Relaxed surfaces of Sc4Pd2In5 (P2/m)

Miller indices refer to the conventional cell with roughly a = 7.6 Å, b = 3.3 Å, c = 9.4 Å, beta = 94.6°. A slab's termination, or an adsorbate's site, needn't be the most stable one. Unless it was free, the lattice is the bulk crystal's, which may come from another functional.

A (100) slab (20 In, 8 Pd and 16 Sc atoms), relaxed in r2SCAN:
44
Lattice="3.3286 0 0 0 18.7795 0 0 0 29.9161" pbc="T T F"
In 1.664 0.039 7.21
In 1.664 6.261 7.837
In 1.664 15.614 7.866
Sc 0 4.256 9.597
Sc 0 13.623 9.63
Sc 0 17.642 9.601
Sc 0 8.257 9.678
In 1.664 10.888 9.89
In 1.664 1.516 9.96
Pd 1.664 6.308 10.659
Pd 1.664 15.676 10.686
Pd 1.664 3.783 11.756
Pd 1.664 13.139 11.761
In 1.664 8.554 12.321
In 1.664 17.97 12.262
Sc 0 1.837 12.636
Sc 0 11.212 12.643
Sc 0 15.201 12.848
Sc 0 5.793 12.854
In 1.664 3.683 14.643
In 1.664 13.092 14.633
In 1.664 0.597 14.941
In 1.664 10.025 14.975
In 1.664 6.939 15.273
In 1.664 16.309 15.284
Sc 0 4.829 17.062
Sc 0 14.201 17.068
Sc 0 8.785 17.28
Sc 0 18.19 17.273
In 1.664 2.068 17.595
In 1.664 11.432 17.654
Pd 1.664 6.839 18.16
Pd 1.664 16.262 18.155
Pd 1.664 13.726 19.23
Pd 1.664 4.315 19.257
In 1.664 9.106 19.956
In 1.664 18.514 20.026
Sc 0 2.366 20.238
Sc 0 6.366 20.319
Sc 0 11.76 20.315
Sc 0 15.779 20.286
In 1.664 13.788 22.05
In 1.664 4.361 22.079
In 1.664 10.583 22.706
